Relaxed crystal structures

Cu5Sb2 (Ibam), relaxed in r2SCAN:
{"group": "Ibam", "cell": {"a": 6.376, "b": 11.614, "c": 5.759}, "sites": [["Cu", "8j", 0.2247, 0.3737, 0], ["Cu", "4a", 0, 0, 0.25], ["Cu", "8g", 0, 0.2269, 0.25], ["Sb", "8j", 0.2067, 0.6114, 0]]}

Pd2Cd5 (Ibam), relaxed in r2SCAN:
{"group": "Ibam", "cell": {"a": 7.026, "b": 13.184, "c": 5.784}, "sites": [["Cd", "8j", 0.1625, 0.413, 0], ["Cd", "4a", 0, 0, 0.25], ["Cd", "8g", 0, 0.2334, 0.25], ["Pd", "8j", 0.2271, 0.6211, 0]]}

Pd2Cd3In2 (Ibam), relaxed in r2SCAN:
{"group": "Ibam", "cell": {"a": 7.04, "b": 13.239, "c": 5.895}, "sites": [["In", "8j", 0.1605, 0.4123, 0], ["Cd", "4a", 0, 0, 0.25], ["Cd", "8g", 0, 0.2298, 0.25], ["Pd", "8j", 0.2238, 0.6196, 0]]}

Pd2Hg5 (Ibam), relaxed in r2SCAN:
{"group": "Ibam", "cell": {"a": 7.129, "b": 13.918, "c": 5.73}, "sites": [["Hg", "8j", 0.1564, 0.4158, 0], ["Hg", "4a", 0, 0, 0.25], ["Hg", "8g", 0, 0.2323, 0.25], ["Pd", "8j", 0.2271, 0.6193, 0]]}

Pd2Zn5 (Ibam), relaxed in r2SCAN:
{"group": "Ibam", "cell": {"a": 6.54, "b": 11.683, "c": 5.265}, "sites": [["Zn", "8j", 0.1964, 0.39, 0], ["Zn", "4a", 0, 0, 0.25], ["Zn", "8g", 0, 0.2258, 0.25], ["Pd", "8j", 0.2009, 0.6119, 0]]}

Cu2Zn3Ga2 (Ibam), relaxed in r2SCAN:
{"group": "Ibam", "cell": {"a": 6.092, "b": 11.716, "c": 5.514}, "sites": [["Ga", "8j", 0.1796, 0.4034, 0], ["Zn", "4a", 0, 0, 0.25], ["Zn", "8g", 0, 0.2327, 0.25], ["Cu", "8j", 0.2226, 0.6187, 0]]}

Cu2Cd5 (Ibam), relaxed in r2SCAN:
{"group": "Ibam", "cell": {"a": 6.715, "b": 12.892, "c": 5.98}, "sites": [["Cd", "8j", 0.1571, 0.4159, 0], ["Cd", "4a", 0, 0, 0.25], ["Cd", "8g", 0, 0.236, 0.25], ["Cu", "8j", 0.2364, 0.6232, 0]]}

Pt2Cd5 (Ibam), relaxed in r2SCAN:
{"group": "Ibam", "cell": {"a": 6.999, "b": 13.432, "c": 5.755}, "sites": [["Cd", "8j", 0.1559, 0.417, 0], ["Cd", "4a", 0, 0, 0.25], ["Cd", "8g", 0, 0.236, 0.25], ["Pt", "8j", 0.2332, 0.622, 0]]}
